Relaxed point defects in CuBiP2S6 (P-1)

Each is one defect in a periodic cell, named by the atoms that it adds and removes. Nearby atoms may have rearranged, and its site needn't be the most stable one. Unless it was free, the lattice is the bulk crystal's, which may come from another functional.

S in place of one P atom (Bi6Cu6P11S37, charge -2, atomic moments summing to 0.7 μB), loosely relaxed in r2SCAN+rVV10:
60
Lattice="6.895 -7.2041 0.0605 6.4158 0.4226 -9.9447 5.2288 6.4666 9.7823" pbc="T T T"
S 7.686 -0.838 -8.974
Bi 9.54 -2.429 -7.603
S 12.101 -3.62 -7.508
Cu 6.848 0.062 -6.918
S 8.047 1.939 -6.346
P 10.437 -6.281 -5.683
P 9.711 1.032 -5.664
S 7.655 -1.666 -5.492
S 11.739 -5.205 -4.559
S 10.979 2.108 -4.56
P 8.906 -0.567 -4.347
S 4.435 -1.63 -3.846
S 10.581 -1.493 -3.785
Cu 11.872 0.353 -3.275
Cu 5.499 0.238 -3.017
S 14.162 0.187 -2.896
S 8.664 -6.88 -2.785
S 7.787 0.211 -2.802
S 12.66 -2.995 -2.592
Bi 10.241 -4.415 -2.387
S 7.133 -3.253 -2.325
Bi 9.142 2.429 -1.718
S 11.334 1.04 -1.066
S 4.741 1.078 -1.106
S 6.464 3.193 -1.106
P 12.599 2.652 -0.85
P 6.982 -4.369 -0.698
S 9.953 4.74 -0.227
S 4.447 -2.161 -0.083
S 10.678 -2.234 -0.141
S 14.222 1.891 0.06
S 8.658 -5.062 0.174
P 12.394 -2.975 0.648
S 8.341 1.577 0.577
P 11.659 4.039 0.61
P 6.084 -2.988 0.783
S 7.438 -1.472 1.018
S 13.742 -1.524 1.042
S 5.138 2.96 2.087
Bi 9.394 -3.059 2.191
Bi 8.638 3.652 2.153
S 11.401 2.933 2.256
S 9.811 6.511 2.534
S 10.57 -0.522 2.691
S 4.362 -0.398 2.784
Cu 12.825 -0.679 3.021
Cu 6.64 -0.521 3.089
S 14.007 1.213 3.596
S 7.823 1.339 3.795
P 9.55 0.359 4.242
S 6.672 4.735 4.324
S 7.519 -2.278 4.41
S 10.858 1.442 5.34
P 7.962 5.818 5.413
P 8.799 -1.242 5.584
S 10.437 -2.199 6.186
Cu 11.627 -0.341 6.759
Bi 9.182 2.232 7.509
S 6.505 3.309 7.457
S 10.914 0.524 8.866

S in place of one P atom (Bi6Cu6P11S37, charge -4, atomic moments summing to 0.7 μB), loosely relaxed in r2SCAN+rVV10:
60
Lattice="6.895 -7.2041 0.0605 6.4158 0.4226 -9.9447 5.2288 6.4666 9.7823" pbc="T T T"
S 7.695 -0.903 -8.874
Bi 9.513 -2.584 -7.614
S 12.112 -3.686 -7.526
Cu 6.865 -0.112 -6.772
S 8.012 1.788 -6.301
P 10.465 -6.267 -5.601
P 9.693 0.925 -5.624
S 7.726 -1.807 -5.345
S 10.889 2.118 -4.567
S 11.691 -5.128 -4.472
P 8.97 -0.659 -4.231
S 4.509 -1.464 -3.65
S 10.668 -1.548 -3.658
Cu 11.737 0.425 -3.165
Cu 5.58 0.467 -2.901
S 8.628 -6.869 -2.748
S 7.858 0.207 -2.697
S 13.195 -3.527 -2.301
S 7.147 -3.277 -2.312
S 13.868 -1.618 -2.201
Bi 10.115 -4.355 -2.068
Bi 8.838 2.721 -1.979
S 11.084 1.172 -1.057
S 4.834 1.288 -0.885
P 12.499 2.642 -0.844
P 6.898 -4.396 -0.689
S 10.804 -2.493 -0.185
S 9.957 4.76 -0.152
S 4.428 -2.157 0.007
S 14.139 1.837 0.003
S 8.564 -5.18 0.14
P 5.752 3.315 0.227
S 7.764 2.001 0.32
P 11.641 3.99 0.667
P 6.105 -2.979 0.809
S 13.669 -1.903 1.001
S 7.485 -1.526 1.013
Bi 9.715 -3.154 2.124
S 5.151 2.692 2.177
Bi 8.558 3.857 2.171
S 11.419 2.854 2.276
S 9.862 6.47 2.649
S 10.676 -0.642 2.694
Cu 12.918 -0.887 2.937
S 4.357 -0.568 2.89
Cu 6.658 -0.698 3.085
S 14.009 1.082 3.522
S 7.906 1.175 3.456
P 9.487 0.168 4.237
S 6.795 4.667 4.406
S 7.471 -2.378 4.457
S 10.783 1.412 5.266
P 8.005 5.853 5.509
P 8.56 -1.343 5.814
S 10.397 -2.119 6.284
S 7.604 0.417 6.614
Cu 11.625 -0.28 6.68
Bi 9.189 2.361 7.429
S 6.43 3.376 7.512
S 10.804 0.542 8.826
